Relaxed crystal structures

MnGa2Cl8 (C2/m), relaxed in r2SCAN+U+rVV10:
{"group": "C2/m", "cell": {"a": 12.616, "b": 7.573, "c": 5.987, "beta": 94.25}, "sites": [["Mn", "2a", 0, 0, 0], ["Ga", "4i", 0.1815, 0, 0.6282], ["Cl", "4i", 0.1723, 0, 0.2595], ["Cl", "4i", 0.3451, 0, 0.7434], ["Cl", "8j", 0.0892, 0.2225, 0.7574]]}

K2MnCl6 (Fm-3m), relaxed in r2SCAN+U+rVV10:
{"group": "Fm-3m", "cell": {"a": 9.577}, "sites": [["K", "8c", 0.25, 0.25, 0.25], ["Mn", "4a", 0, 0, 0], ["Cl", "24e", 0.2387, 0, 0]]}

MnW2Cl8 (P2/m), relaxed in r2SCAN+U+rVV10:
{"group": "P2/m", "cell": {"a": 6.303, "b": 7.187, "c": 5.783, "beta": 88.59}, "sites": [["Mn", "1a", 0, 0, 0], ["W", "2j", 0.5, 0.2608, 0], ["Cl", "2m", 0.3449, 0, 0.2433], ["Cl", "2n", 0.3386, 0.5, 0.25], ["Cl", "4o", 0.818, 0.2472, 0.2351]]}

MnWCl5 (C2221), relaxed in r2SCAN+U+rVV10:
{"group": "C222_1", "cell": {"a": 19.273, "b": 5.987, "c": 5.994}, "sites": [["W", "4a", -0.0006, 0, 0], ["Mn", "4a", 0.24, 0, 0], ["Cl", "4b", 0, 0.3232, 0.25], ["Cl", "8c", 0.0867, 0.8287, 0.2482], ["Cl", "8c", 0.1929, 0.2935, 0.2323]]}

K2MnCl5 (P4/mmm), relaxed in r2SCAN+U+rVV10:
{"group": "P4/mmm", "cell": {"a": 6.739, "c": 4.941}, "sites": [["K", "2e", 0, 0.5, 0.5], ["Mn", "1a", 0, 0, 0], ["Cl", "1b", 0, 0, 0.5], ["Cl", "4j", 0.2434, 0.2434, 0]]}

Mn3W2Cl12 (C2/m), relaxed in r2SCAN+U+rVV10:
{"group": "C2/m", "cell": {"a": 6.271, "b": 11.266, "c": 12.046, "beta": 95.52}, "sites": [["Mn", "2a", 0, 0, 0], ["Mn", "4g", 0, 0.3332, 0], ["W", "2c", 0, 0, 0.5], ["W", "2d", 0.5, 0, 0.5], ["Cl", "4i", 0.354, 0, 0.1155], ["Cl", "8j", 0.3575, 0.3322, 0.1166], ["Cl", "4i", 0.7209, 0, 0.3426], ["Cl", "8j", 0.2332, 0.1407, 0.409]]}

Mn3W2Cl12 (Cm), relaxed in r2SCAN+U+rVV10:
{"group": "Cm", "cell": {"a": 6.269, "b": 11.271, "c": 12.043, "beta": 85}, "sites": [["Mn", "2a", 0, 0, 0], ["Mn", "4b", -0.0003, 0.3331, 0.0029], ["W", "2a", 0.8231, 0, 0.5016], ["W", "2a", 0.3231, 0, 0.5018], ["Cl", "2a", 0.3111, 0, 0.1178], ["Cl", "4b", 0.317, 0.333, 0.1183], ["Cl", "2a", 0.6813, 0, 0.8866], ["Cl", "4b", 0.6861, 0.3319, 0.8854], ["Cl", "2a", 0.5994, 0, 0.3444], ["Cl", "4b", 0.0884, 0.1407, 0.4108], ["Cl", "2a", 0.0467, 0, 0.659], ["Cl", "4b", 0.558, 0.1407, 0.5926]]}
